Relaxed structures from a DFT study of CuP2 (P21/c)

They can include metastable forms and reference structures, such as a clean host or a free molecule. Learned potentials proposed many of the starting structures, and made any amorphous part.

A crystal (CuP2), relaxed in rev-vdW-DF2:
{"group": "P2_1/c", "cell": {"a": 5.792, "b": 4.822, "c": 7.529, "beta": 112.62}, "sites": [["Cu", "4e", 0.1461, 0.0369, 0.9186], ["P", "4e", 0.2441, 0.7214, 0.1988], ["P", "4e", 0.4058, 0.1172, 0.5798]]}
